Relaxed surfaces of Fe8Se18Sn (P-1)

Miller indices refer to the conventional cell with roughly a = 27.7 Å, b = 5.8 Å, c = 6.0 Å, alpha = 89.9°, beta = 97.3°, gamma = 95.1°. A slab's termination, or an adsorbate's site, needn't be the most stable one. Unless it was free, the lattice is the bulk crystal's, which may come from another functional.

A (011) slab (48 Fe, 108 Se and 6 Sn atoms), relaxed in r2SCAN+rVV10 with the first 54 atoms held:
162
Lattice="8.277 0 0 -0.8172 27.6788 0 0 0 25.8932" pbc="T T F"
Sn 1.792 12.851 11.234
Se 0.77 27.193 11.242
Se 3.145 2.398 11.275
Fe 3.327 8.816 11.342
Se 2.615 15.699 11.307
Se 4.196 18.51 11.323
Fe 7.437 8.755 11.391
Fe 0.229 24.893 11.417
Fe 4.368 24.894 11.418
Se 5.358 3.594 11.51
Se 6.918 6.469 11.548
Se 6.409 19.707 11.56
Se -0.311 22.593 11.594
Se -0.187 10.968 11.859
Se 1.275 8.035 12.228
Se 3.418 10.963 12.311
Se 2.306 24.145 12.278
Se 3.863 27.029 12.311
Fe 0.719 5.728 12.406
Fe 4.851 5.728 12.4
Se 5.788 15.448 12.352
Se 6.895 0.546 12.546
Fe 1.766 21.848 12.454
Fe 5.903 21.844 12.454
Se 0.177 3.429 12.58
Se -0.354 16.651 12.576
Se 1.222 19.545 12.626
Se 2.796 4.98 13.267
Se 4.372 7.875 13.317
Se 3.84 21.097 13.313
Se 5.399 23.98 13.347
Fe 2.252 2.678 13.439
Fe 6.392 2.682 13.439
Se 6.507 9.078 13.541
Fe 3.299 18.797 13.487
Fe 7.443 18.797 13.493
Se 1.712 0.38 13.615
Se 0.6 13.563 13.582
Se -0.663 25.175 13.582
Se 2.743 16.491 13.665
Se 4.205 13.558 14.034
Se 4.329 1.933 14.299
Se 5.886 4.819 14.333
Se 5.376 18.056 14.345
Se 6.936 20.931 14.384
Fe 4.858 15.771 14.502
Fe 2.971 27.311 14.476
Fe 7.109 27.311 14.475
Se -0.178 6.015 14.571
Se 1.402 8.827 14.587
Fe 0.691 15.71 14.551
Se 0.873 22.128 14.618
Sn 2.226 11.674 14.66
Se 2.431 25.012 14.651
Sn 5.627 13.71 7.005
Se 5.491 7.938 7.113
Se 7.204 3.03 7.246
Se 6.681 16.143 7.181
Se 6.56 24.119 7.157
Se 1.03 4.181 7.335
Se 0.105 18.928 7.405
Se 2.104 20.32 7.408
Se 2.606 6.966 7.47
Se 5.293 26.812 7.539
Se 3.633 23.131 7.55
Se 4.224 10.713 7.713
Se 7.378 11.714 8.008
Se 0.467 0.323 8.135
Se 1.398 16.527 8.178
Fe 6.184 9.726 8.325
Se 2.698 1.176 8.404
Se 4.181 4.025 8.428
Fe 4.68 6.217 8.413
Se 3.636 17.357 8.432
Fe 5.693 22.404 8.449
Fe 0.643 6.262 8.482
Se 5.244 20.174 8.474
Fe 1.648 22.384 8.51
Fe 7.262 25.876 8.48
Fe 3.875 8.597 8.604
Fe 4.897 24.847 8.576
Se 6.797 5.562 9.166
Se 0.003 8.458 9.159
Se -0.467 21.677 9.188
Se 0.976 24.565 9.192
Fe 6.276 3.256 9.313
Fe 2.121 3.339 9.372
Fe 7.328 19.374 9.379
Se 5.722 0.921 9.475
Se 2.158 9.774 9.486
Se 4.506 14.124 9.451
Se 6.709 17.033 9.474
Fe 3.179 19.478 9.457
Se 3.164 25.801 9.577
Se 0.111 14.227 9.769
Se 0.069 2.579 10.234
Se 1.603 5.413 10.286
Se 1.115 18.722 10.319
Se 2.645 21.546 10.334
Fe 3.636 0.274 10.397
Fe 7.825 0.272 10.376
Sn 6.417 12.467 10.415
Fe 4.65 16.329 10.439
Fe 0.603 16.432 10.373
Se 3.865 6.625 10.475
Se 5.465 9.475 10.453
Se 4.903 22.747 10.54
Se 6.44 25.649 10.568
Se 5.037 26.555 15.325
Se 7.392 1.779 15.354
Se 6.83 15.051 15.44
Se 0.152 17.901 15.418
Fe 3.415 8.093 15.521
Fe 7.644 8.196 15.454
Sn 5.878 12.058 15.478
Fe 0.382 24.251 15.496
Fe 4.47 24.254 15.517
Se 1.373 2.98 15.559
Se 2.903 5.804 15.574
Se 2.415 19.113 15.607
Se 3.949 21.946 15.659
Se 3.907 10.298 16.124
Se 0.037 26.404 16.316
Fe 0.839 5.047 16.436
Se 5.586 7.493 16.42
Se 7.789 10.401 16.443
Se 1.86 14.752 16.408
Se 6.573 23.604 16.419
Fe 4.966 5.151 16.514
Fe 1.897 21.186 16.522
Fe 6.019 21.27 16.581
Se 4.484 2.849 16.705
Se 4.015 16.068 16.734
Se 5.497 18.963 16.727
Se 2.224 27.639 16.701
Fe 0.143 15.928 17.289
Fe 6.58 27.357 17.317
Fe 2.37 2.141 17.384
Fe 6.601 2.122 17.445
Se 7.051 4.352 17.419
Fe 3.374 18.264 17.411
Fe 4.215 26.328 17.414
Se 0.382 7.169 17.462
Fe 7.615 18.309 17.48
Se -0.163 20.501 17.466
Se 1.32 23.35 17.489
Fe 6.111 14.8 17.568
Se 2.62 7.998 17.715
Se 3.551 24.202 17.758
Se 4.917 12.811 17.885
Se -0.206 13.813 18.18
Se 0.385 1.394 18.343
Se 1.412 17.56 18.423
Se 6.185 25.392 18.355
Se 1.914 4.206 18.485
Se 3.913 5.598 18.489
Se 2.987 20.345 18.558
Se 5.091 21.495 18.647
Se 5.735 0.406 18.737
Se 5.614 8.383 18.712
Se 6.803 16.587 18.78
Sn 6.668 10.816 18.889

A (20-1) slab (32 Fe, 72 Se and 4 Sn atoms), relaxed in r2SCAN+rVV10 with the first 54 atoms held:
108
Lattice="5.7575 0 0 2.4477 28.6148 0 0 0 24.2462" pbc="T T F"
Se 6.08 18.563 9.998
Se 7.456 21.559 10.015
Se 6.08 24.536 10.047
Se 3.632 1.872 10.118
Se 7.454 27.512 10.083
Se 5.006 4.848 10.153
Se 3.627 7.827 10.191
Se 5.022 10.735 10.194
Se 2.122 15.458 10.454
Fe 2.485 17.781 10.584
Fe 5.33 20.742 10.606
Fe 2.451 23.718 10.647
Fe 5.759 1.051 10.718
Sn 5.854 13.536 10.696
Fe 5.329 26.691 10.682
Fe 2.881 4.027 10.754
Fe 5.758 7.003 10.786
Fe 2.907 10.006 10.85
Se 2.516 12.323 11.034
Se 4.624 16.936 11.133
Se 3.207 19.924 11.217
Se 4.578 22.894 11.245
Se 2.129 0.231 11.318
Se 3.203 25.87 11.282
Se 0.755 3.206 11.353
Se 2.128 6.184 11.39
Se 6.523 9.166 11.414
Se 1.69 17.702 12.832
Se 6.085 20.684 12.856
Se 7.459 23.662 12.893
Se 6.084 26.637 12.928
Se 5.01 0.998 12.965
Se 3.635 3.974 13.001
Se 5.006 6.944 13.029
Se 3.589 9.933 13.113
Se 5.697 14.545 13.212
Fe 5.307 16.862 13.396
Fe 2.455 19.865 13.46
Fe 5.332 22.841 13.492
Fe 2.454 25.817 13.529
Fe 2.885 0.177 13.564
Fe 5.763 3.15 13.599
Fe 2.884 6.126 13.64
Sn 2.36 13.332 13.55
Fe 5.728 9.087 13.662
Se 6.092 11.41 13.792
Se 3.192 16.133 14.053
Se 4.586 19.041 14.055
Se 3.207 22.02 14.094
Se 4.582 24.996 14.128
Se 2.133 2.332 14.199
Se 0.757 5.31 14.231
Se 2.133 8.305 14.248
Se 3.207 27.971 14.163
Se 5.676 16.545 7.089
Se 7.43 19.57 7.202
Se 6.101 22.552 7.198
Se 7.431 25.528 7.238
Se 4.984 2.852 7.309
Se 3.652 5.82 7.347
Se 6.103 28.497 7.274
Se 4.974 8.774 7.373
Se 3.655 11.755 7.466
Sn 2.163 15.321 7.822
Se 6.023 13.133 7.944
Fe 5.361 18.666 7.876
Fe 2.373 21.66 7.901
Fe 5.398 24.628 7.928
Fe 2.95 1.951 8
Fe 5.688 4.918 8.037
Fe 2.379 27.596 7.965
Fe 2.943 7.882 8.076
Fe 5.664 10.809 8.091
Se 4.563 20.885 8.286
Se 3.214 23.849 8.316
Se 0.766 1.173 8.392
Se 2.116 4.142 8.429
Se 3.193 17.989 8.355
Se 4.564 26.818 8.358
Se 0.764 7.116 8.46
Se 2.126 10.109 8.467
Se 6.088 16.759 15.779
Se 1.692 19.753 15.786
Se 6.098 22.726 15.817
Se 3.649 0.05 15.888
Se 4.999 3.019 15.931
Se 5.021 8.879 15.891
Se 7.448 25.695 15.854
Se 3.65 5.983 15.96
Fe 2.55 16.059 16.155
Fe 5.271 18.986 16.171
Fe 2.525 21.95 16.209
Fe 5.263 24.917 16.246
Fe 2.815 2.24 16.318
Fe 5.841 5.208 16.345
Se 2.19 13.736 16.302
Fe 2.525 27.887 16.281
Fe 2.852 8.202 16.371
Sn 6.05 11.547 16.424
Se 4.558 15.113 16.78
Se 3.24 18.094 16.874
Se 4.561 21.048 16.899
Se 3.23 24.016 16.938
Se 0.782 1.341 17.009
Se 2.112 4.316 17.048
Se 0.784 7.298 17.045
Se 4.558 26.986 16.973
Se 2.538 10.323 17.157

A (111) slab (48 Fe, 108 Se and 6 Sn atoms), relaxed in r2SCAN+rVV10:
162
Lattice="8.277 0 0 3.182 28.6039 0 0 0 25.8983" pbc="T T F"
Se 10.531 24.455 6.925
Se 6.368 9.591 6.989
Se 4.063 9.734 7.216
Se 7.557 23.372 7.218
Se 7.635 17.544 7.329
Se 5.861 5.213 7.474
Se 7.9 6.559 7.659
Se 9.163 20.319 7.671
Se 9.256 27.101 7.691
Se 8.555 14.127 7.828
Se 7.09 2.707 7.937
Se 1.205 9.258 7.922
Fe 9.665 22.578 8.006
Se 4.1 14.212 8.121
Fe 5.596 22.673 8.137
Se 1.105 3.517 8.223
Se 2.462 17.204 8.185
Fe 8.841 24.975 8.387
Se 3.655 28.18 8.426
Fe 2.917 26.045 8.471
Fe 7.128 19.371 8.551
Fe 2.875 19.459 8.587
Se 3.505 21.734 8.579
Se 2.709 0.365 8.833
Fe 7.372 8.598 8.796
Se 2.735 6.348 8.884
Fe 3.135 8.524 8.923
Se 4.191 3.173 9.108
Sn 6.326 13.083 9.14
Fe 8.543 16.337 9.06
Se 4.908 24.617 9.082
Fe 4.463 16.288 9.157
Se 4.989 18.587 9.181
Sn 2.013 12.776 9.446
Fe 0.692 5.53 9.52
Fe 4.811 5.507 9.501
Se 5.321 7.821 9.604
Se 7.132 25.777 9.557
Se 6.572 21.403 9.698
Se 8.924 28.586 9.83
Se 6.541 15.633 9.88
Fe 6.318 2.39 10.042
Se 7.375 10.712 9.954
Fe 2.137 2.354 10.101
Se 8.873 22.568 10.104
Se 6.869 4.659 10.326
Se 8.13 18.296 10.288
Se 10.417 25.475 10.514
Se 8.441 7.558 10.706
Se 10.367 19.46 10.691
Fe 6.829 27.787 10.671
Fe 11.005 27.771 10.659
Se 8.365 1.494 10.802
Se 9.703 15.213 10.811
Se 2.372 8.754 11.077
Se 3.61 16.293 11.247
Se 3.647 22.282 11.16
Fe 8.314 24.595 11.19
Se 1.686 4.305 11.266
Fe 4.196 24.579 11.316
Se 4.77 26.92 11.427
Se 4.641 13.019 11.633
Se 3.883 5.484 11.683
Se 5.163 19.128 11.721
Se 3.181 1.184 11.82
Fe 5.715 21.413 11.879
Fe 9.881 21.431 11.886
Se 6.271 23.709 12.019
Se 5.448 8.275 12.094
Se 5.392 2.3 12.209
Sn 6.217 11.006 12.339
Se 8.239 12.945 12.257
Se 6.688 15.945 12.345
Fe 3.108 18.26 12.448
Se 7.875 26.596 12.422
Fe 7.231 18.256 12.456
Se 7.806 20.562 12.628
Se 6.976 5.156 12.73
Se 10.106 27.732 12.845
Fe 3.392 7.539 12.857
Fe 7.489 7.467 12.893
Fe 4.625 15.015 13.041
Fe 8.805 15.087 13.005
Se 9.37 23.426 13.054
Se 9.318 17.397 13.168
Se 8.488 1.992 13.27
Fe 0.786 4.297 13.443
Fe 4.909 4.294 13.451
Se 3.324 24.562 13.476
Se 1.329 6.609 13.553
Se 8.055 9.609 13.641
Sn 1.8 11.548 13.559
Se 2.625 20.253 13.689
Se 2.569 14.279 13.804
Se 4.928 27.449 13.879
Fe 2.302 1.141 14.019
Fe 6.413 1.123 14.012
Se 4.836 21.37 14.078
Se 2.854 3.426 14.177
Se 4.134 17.07 14.215
Se 3.376 9.535 14.265
Se 6.429 24.237 14.471
Se 6.331 18.249 14.632
Fe 7.003 26.579 14.582
Se 4.37 0.271 14.739
Se 4.407 6.261 14.651
Fe 11.161 26.563 14.708
Se 5.645 13.799 14.822
Se 6.591 7.341 15.087
Se 7.929 21.06 15.097
Se 5.927 3.094 15.208
Se 7.853 14.996 15.192
Fe 4.37 23.371 15.227
Fe 8.471 23.386 15.24
Se 9.059 25.683 15.384
Se 8.164 4.258 15.61
Se 9.425 17.895 15.572
Fe 5.88 20.2 15.797
Se 10.603 28.59 15.794
Se 8.919 11.842 15.944
Fe 9.976 20.164 15.856
Se 1.476 6.92 16.018
Se 10.552 22.572 16.068
Se 1.445 1.151 16.201
Se 2.696 14.733 16.295
Se 4.067 25.381 16.341
Fe 3.206 17.047 16.397
Fe 7.325 17.023 16.378
Sn 6.004 9.778 16.452
Se 3.028 3.967 16.718
Fe 3.554 6.266 16.741
Fe 7.751 6.217 16.838
Sn 1.691 9.471 16.759
Se 3.826 19.381 16.79
Se 6.291 26.541 16.816
Fe 4.882 14.03 16.976
Se 5.282 16.206 17.014
Fe 8.922 13.956 17.103
Se 5.308 22.189 17.065
Se 4.512 0.819 17.319
Fe 5.142 3.095 17.311
Fe 0.889 3.183 17.347
Fe 8.282 25.112 17.428
Se 7.544 22.978 17.472
Fe 10.634 26.182 17.511
Se 5.555 5.35 17.713
Se 6.912 19.036 17.675
Se 3.917 8.342 17.777
Fe 5.603 28.485 17.761
Fe 9.811 28.58 17.893
Se 6.812 13.295 17.976
Se 9.204 19.847 17.961
Se 7.738 8.427 18.07
Se 7.131 2.235 18.227
Se 8.393 15.995 18.239
Se 10.22 24.057 18.207
Se 2.156 17.341 18.424
Se 8.659 5.01 18.569
Se 3.954 12.82 18.682
Se 3.642 27.786 18.68
Se 1.649 12.963 18.909
Se 8.945 26.703 18.973

A (111) slab (48 Fe, 108 Se and 6 Sn atoms), relaxed in r2SCAN+rVV10:
162
Lattice="8.277 0 0 3.182 28.6039 0 0 0 25.8983" pbc="T T F"
Se 10.532 24.449 6.927
Se 6.37 9.633 7.016
Se 7.554 23.374 7.218
Se 4.069 9.816 7.278
Se 7.491 17.478 7.333
Se 5.86 5.223 7.479
Se 7.898 6.573 7.662
Se 9.158 20.32 7.702
Se 9.266 27.091 7.687
Se 8.558 14.127 7.824
Se 7.086 2.719 7.935
Se 1.204 9.289 7.952
Fe 9.656 22.568 7.997
Se 4.101 14.216 8.115
Fe 5.595 22.669 8.137
Se 1.098 3.53 8.226
Se 2.448 17.195 8.192
Fe 8.846 24.974 8.389
Se 3.653 28.177 8.437
Fe 7.142 19.371 8.544
Fe 2.928 26.034 8.478
Fe 2.883 19.451 8.588
Se 3.503 21.728 8.57
Se 2.708 0.364 8.835
Fe 7.373 8.606 8.812
Se 2.731 6.361 8.871
Fe 3.145 8.536 8.937
Se 4.187 3.184 9.143
Sn 6.33 13.076 9.138
Fe 4.469 16.294 9.145
Fe 8.556 16.33 9.061
Se 4.912 24.614 9.079
Se 4.997 18.59 9.176
Sn 2.022 12.773 9.425
Fe 0.685 5.536 9.528
Fe 4.81 5.507 9.509
Se 5.322 7.824 9.61
Se 7.135 25.78 9.555
Se 6.572 21.4 9.698
Se 8.924 28.589 9.83
Se 6.544 15.633 9.875
Fe 6.315 2.392 10.044
Se 7.378 10.709 9.979
Fe 2.137 2.361 10.098
Se 8.869 22.568 10.101
Se 6.869 4.666 10.332
Se 8.14 18.292 10.278
Se 10.414 25.476 10.519
Se 8.439 7.559 10.715
Se 10.371 19.457 10.689
Fe 6.829 27.79 10.672
Fe 11.005 27.775 10.661
Se 8.363 1.499 10.807
Se 9.703 15.205 10.803
Se 2.375 8.756 11.083
Se 3.61 16.288 11.236
Se 3.646 22.282 11.155
Fe 8.317 24.596 11.192
Se 1.683 4.317 11.273
Fe 4.195 24.581 11.313
Se 4.772 26.921 11.43
Se 4.639 13.02 11.628
Se 3.88 5.492 11.689
Se 5.165 19.125 11.716
Se 3.181 1.185 11.824
Fe 5.716 21.413 11.879
Fe 9.881 21.43 11.886
Se 6.271 23.707 12.015
Se 5.448 8.277 12.103
Se 5.391 2.304 12.214
Se 8.236 12.945 12.248
Se 6.687 15.939 12.337
Sn 6.212 11.01 12.361
Fe 3.113 18.258 12.444
Fe 7.234 18.255 12.449
Se 7.874 26.596 12.424
Se 7.807 20.558 12.622
Se 6.973 5.161 12.737
Se 10.106 27.734 12.847
Fe 3.393 7.542 12.866
Fe 7.488 7.471 12.899
Fe 4.624 15.012 13.032
Fe 8.806 15.082 12.999
Se 9.37 23.423 13.052
Se 9.32 17.393 13.161
Se 8.487 1.996 13.276
Fe 0.783 4.299 13.45
Fe 4.904 4.296 13.454
Sn 1.805 11.544 13.537
Se 3.325 24.561 13.474
Se 1.33 6.615 13.562
Se 8.058 9.608 13.65
Se 2.626 20.25 13.685
Se 2.569 14.277 13.796
Se 4.928 27.451 13.883
Fe 2.301 1.141 14.019
Fe 6.413 1.124 14.012
Se 4.836 21.369 14.074
Se 2.852 3.429 14.182
Se 4.137 17.062 14.21
Se 3.378 9.534 14.27
Se 6.427 24.237 14.469
Se 6.334 18.237 14.625
Fe 7.004 26.577 14.586
Se 4.371 0.272 14.744
Se 4.407 6.266 14.662
Fe 11.159 26.562 14.706
Se 5.642 13.798 14.815
Se 6.591 7.349 15.095
Se 7.93 21.055 15.091
Se 5.923 3.097 15.209
Se 7.855 14.995 15.184
Fe 4.37 23.368 15.226
Fe 8.471 23.383 15.238
Se 9.062 25.681 15.38
Se 8.154 4.262 15.62
Se 9.425 17.887 15.566
Fe 5.88 20.193 15.8
Se 10.607 28.59 15.797
Se 8.916 11.844 15.919
Fe 9.979 20.162 15.854
Se 1.473 6.921 16.023
Se 10.552 22.569 16.069
Se 1.444 1.154 16.2
Se 2.695 14.73 16.288
Se 4.064 25.378 16.343
Fe 3.207 17.047 16.389
Fe 7.332 17.017 16.371
Sn 5.995 9.781 16.474
Se 3.02 3.964 16.722
Fe 7.738 6.224 16.837
Fe 3.548 6.26 16.754
Sn 1.687 9.478 16.76
Se 3.83 19.37 16.755
Se 6.287 26.544 16.819
Fe 4.872 14.018 16.961
Se 5.286 16.193 17.027
Fe 8.92 13.948 17.087
Se 5.309 22.19 17.063
Se 4.514 0.826 17.329
Fe 5.134 3.103 17.31
Fe 0.875 3.183 17.354
Fe 8.271 25.124 17.42
Se 7.545 22.981 17.462
Fe 10.629 26.183 17.51
Se 5.569 5.358 17.706
Se 6.919 19.024 17.673
Se 3.916 8.338 17.784
Fe 5.604 28.489 17.761
Se 6.813 13.265 17.946
Fe 9.82 28.59 17.901
Se 9.208 19.835 17.963
Se 7.735 8.427 18.074
Se 7.136 2.234 18.196
Se 8.396 15.981 18.236
Se 10.21 24.066 18.211
Se 2.157 17.331 18.419
Se 8.803 5.076 18.565
Se 3.948 12.738 18.62
Se 3.645 27.784 18.68
Se 1.647 12.92 18.882
Se 8.944 26.709 18.972

A (1-11) slab (48 Fe, 108 Se and 6 Sn atoms), relaxed in r2SCAN+rVV10 with the first 54 atoms held:
162
Lattice="8.2885 0 0 -0.2345 27.7759 0 0 0 25.9841" pbc="T T F"
Se 8.044 5.37 11.214
Se 6.486 2.488 11.309
Fe 0.294 7.672 11.342
Fe 4.444 7.672 11.336
Se 3.076 12.839 11.301
Se 0.857 9.986 11.442
Se 1.394 21.582 11.414
Se 8.123 18.701 11.529
Fe 1.935 23.888 11.541
Fe 6.079 23.892 11.539
Se 4.269 1.297 11.57
Se 2.475 26.191 11.666
Se 7.65 12.997 11.83
Se 5.91 17.586 11.779
Se 6.508 8.444 12.183
Se 4.948 5.557 12.276
Fe 2.929 10.727 12.331
Fe 7.016 10.774 12.292
Se -0.145 24.655 12.382
Se 2.73 4.367 12.537
Se 6.581 21.773 12.481
Fe 0.396 26.958 12.508
Fe 4.54 26.957 12.508
Se 1.171 1.485 12.634
Se 4.362 20.59 12.739
Se 2.804 17.671 12.781
Sn 1.533 14.261 12.893
Sn 6.243 14.948 13.091
Se 3.414 8.619 13.245
Se 4.972 11.537 13.203
Se 6.605 27.724 13.35
Se 5.046 24.842 13.447
Fe 3.236 2.251 13.476
Fe 7.379 2.251 13.476
Se 1.195 7.436 13.503
Se 7.921 4.554 13.602
Fe 0.759 18.434 13.692
Fe 4.847 18.482 13.653
Se 2.828 23.652 13.708
Se 1.267 20.765 13.801
Se 1.866 11.623 14.205
Se 0.126 16.211 14.154
Se 5.3 3.017 14.318
Se 3.741 0.136 14.415
Fe 1.697 5.317 14.445
Fe 5.84 5.321 14.443
Se 7.942 10.508 14.455
Se 6.919 19.223 14.542
Se 6.382 7.626 14.57
Fe 3.332 21.537 14.648
Fe 7.482 21.537 14.642
Se 4.7 16.369 14.683
Se 1.29 26.721 14.675
Se 8.02 23.838 14.77
Se 7.362 12.004 7.044
Se 2.204 8.403 7.146
Se 3.833 24.58 7.064
Se 2.425 1.709 7.266
Se 0.286 0.632 7.373
Se 5.194 9.354 7.412
Se 4.082 17.813 7.43
Se 3.507 5.7 7.499
Se 3.592 12.379 7.619
Se 1.926 16.905 7.65
Se 5.164 21.605 7.637
Se 6.706 25.537 7.598
Se 0.858 4.485 8.122
Fe 3.122 10.185 8.267
Se 6.909 3.634 8.415
Fe 1.547 6.612 8.433
Fe 7.227 10.006 8.365
Se 7.123 17.664 8.391
Se 2.806 21.46 8.407
Se 5.424 0.673 8.529
Fe 3.915 7.698 8.492
Fe 5.455 23.686 8.483
Fe 4.664 26.196 8.522
Se 0.126 19.729 8.56
Fe 0.374 26.387 8.595
Sn 5.889 13.172 8.811
Sn 2.426 14.468 8.943
Fe 3.002 23.718 8.935
Se 7.853 7.92 9.118
Se 0.991 10.902 9.094
Se 2.564 27.036 9.244
Fe 3.348 1.542 9.355
Fe 7.485 1.479 9.42
Se 0.959 24.366 9.41
Se 3.899 3.908 9.461
Se 5.644 6.718 9.511
Fe 0.892 17.703 9.635
Fe 5.089 17.802 9.566
Se 7.192 22.906 9.669
Se 5.484 20.103 9.755
Se 4.735 15.457 9.87
Se 6.197 10.83 10.148
Se 1.273 2.275 10.258
Fe 1.797 4.587 10.362
Fe 5.982 4.582 10.388
Se 3.875 9.786 10.378
Se 2.918 18.503 10.436
Se 7.739 27.244 10.408
Se 2.368 6.887 10.517
Se 0.654 15.616 10.5
Fe 3.472 20.816 10.646
Fe 7.592 20.786 10.564
Se 5.523 25.994 10.635
Se 4.06 23.077 10.769
Se 3.716 6.132 15.215
Se 2.253 3.215 15.35
Fe 4.304 8.392 15.338
Fe 0.184 8.422 15.42
Se 4.858 10.706 15.548
Se 7.122 13.592 15.484
Se 5.407 22.321 15.467
Se 0.037 1.965 15.576
Se 3.901 19.423 15.606
Fe 1.793 24.626 15.596
Fe 5.978 24.622 15.623
Se 6.503 26.934 15.726
Se 1.579 18.379 15.836
Se 3.041 13.752 16.114
Se 2.292 9.105 16.229
Se 0.584 6.303 16.315
Fe 6.883 11.505 16.349
Fe 2.687 11.407 16.418
Se 2.132 22.49 16.473
Se 3.877 25.301 16.523
Se 6.817 4.843 16.574
Fe 0.291 27.73 16.564
Fe 4.428 27.667 16.629
Se 5.212 2.173 16.74
Se 6.785 18.307 16.89
Se -0.077 21.289 16.866
Fe 4.773 5.491 17.049
Sn 5.35 14.741 17.041
Sn 1.887 16.037 17.173
Fe 7.402 2.822 17.389
Se 7.65 9.48 17.425
Se 2.587 0.759 17.455
Fe 3.112 3.013 17.462
Fe 2.321 5.523 17.501
Fe 3.86 21.511 17.492
Se 4.97 7.748 17.577
Se 0.653 11.545 17.593
Fe 0.549 19.203 17.619
Fe 6.228 22.597 17.551
Se 0.867 25.575 17.569
Fe 4.654 19.024 17.717
Se 6.918 24.724 17.862
Se 2.612 7.603 18.347
Se 5.85 12.304 18.334
Se 1.07 3.672 18.386
Se 4.184 16.83 18.365
Se 4.269 23.509 18.485
Se 7.725 0.801 18.611
Se 3.694 11.396 18.554
Se 2.582 19.855 18.572
Se 5.35 27.5 18.718
Se 5.572 20.805 18.838
Se 3.942 4.628 18.92
Se 0.414 17.205 18.94

A (010) slab (32 Fe, 72 Se and 4 Sn atoms), relaxed in r2SCAN+rVV10 with the first 41 atoms held:
108
Lattice="5.9544 0 0 2.4357 27.4664 0 0 0 26.1412" pbc="T T F"
Fe 4.822 19.585 11.042
Se 5.71 1.322 11.112
Fe 2.678 22.427 11.298
Se 3.57 4.166 11.368
Se 3.203 16.051 11.435
Se 1.433 7.013 11.626
Fe 6.495 25.272 11.552
Se 6.981 18.906 11.733
Fe 1.919 0.648 11.807
Se 5.212 9.868 11.924
Se 4.844 21.754 11.992
Fe 5.736 3.493 12.061
Se 2.704 24.597 12.247
Fe 3.592 6.334 12.317
Fe 1.443 9.216 12.548
Se 6.52 27.442 12.502
Se 1.946 2.818 12.757
Se 6.133 16.011 12.874
Se 5.761 5.665 13.013
Se 1.947 11.442 13.139
Se 4.001 18.795 13.104
Se 3.651 8.52 13.267
Se 7.82 21.631 13.361
Sn 5.792 13.123 13.45
Fe 3.979 16.504 13.623
Se 5.683 24.475 13.616
Se 3.422 14.222 13.783
Fe 1.84 19.327 13.909
Se 3.545 27.318 13.871
Se 4.925 2.696 14.126
Fe 5.66 22.173 14.165
Se 2.791 5.539 14.382
Fe 3.521 25.013 14.419
Se 1.807 17.014 14.47
Se 6.615 8.39 14.624
Fe 4.901 0.391 14.675
Se 5.631 19.865 14.712
Fe 2.762 3.231 14.929
Se 3.497 22.708 14.968
Fe 0.628 6.078 15.185
Se 7.313 25.553 15.223
Se 6.046 16.692 6.964
Se 6.363 11.662 7.159
Se 3.932 19.289 7.341
Se 7.786 22.116 7.605
Sn 5.975 14.143 7.709
Se 3.444 14.72 7.865
Se 5.657 24.97 7.854
Fe 4.002 17.031 7.985
Se 1.08 0.339 8.108
Fe 1.876 19.859 8.301
Se 4.897 3.178 8.36
Se 4.337 11.13 8.357
Fe 5.711 22.718 8.546
Se 2.757 6.007 8.621
Se 1.81 17.541 8.735
Fe 3.573 25.555 8.796
Se 6.649 8.809 8.894
Fe 4.95 0.925 9.043
Se 5.63 20.398 8.955
Se 3.503 23.23 9.206
Fe 2.815 3.761 9.3
Se 7.317 26.07 9.457
Fe 0.677 6.58 9.568
Se 2.741 1.441 9.708
Fe 4.552 9.405 9.8
Se 0.603 4.272 9.967
Se 4.782 17.426 10.081
Se 4.428 7.131 10.225
Se 6.522 14.339 10.228
Sn 3.226 13.349 10.348
Se 2.276 9.979 10.395
Se 2.663 20.264 10.366
Se 6.481 23.109 10.617
Fe 6.944 16.705 10.802
Se 4.342 25.95 10.87
Se 5.002 11.197 15.362
Se 2.748 0.934 15.466
Fe 4.486 8.903 15.524
Sn 2.633 12.355 15.642
Se 0.605 3.763 15.715
Se 4.753 16.875 15.847
Se 4.429 6.609 15.989
Se 6.483 14.069 16.015
Se 2.639 19.732 16.119
Se 2.355 9.392 16.317
Fe 7.047 16.233 16.438
Se 6.467 22.578 16.376
Se 4.339 25.427 16.625
Fe 4.846 19.095 16.668
Se 5.726 0.797 16.872
Fe 2.725 21.954 16.934
Se 3.585 3.633 17.126
Fe 6.548 24.8 17.191
Se 1.448 6.37 17.339
Se 3.198 15.759 17.315
Fe 1.98 0.178 17.437
Se 6.895 18.355 17.49
Fe 5.79 3.002 17.689
Se 5.4 9.202 17.802
Se 4.799 21.196 17.759
Fe 3.623 5.837 17.958
Se 2.671 24.051 18.006
Fe 1.585 8.395 18.154
Se 6.491 26.897 18.262
Se 1.918 2.272 18.521
Se 5.683 5.058 18.81
Se 3.677 7.918 19.121
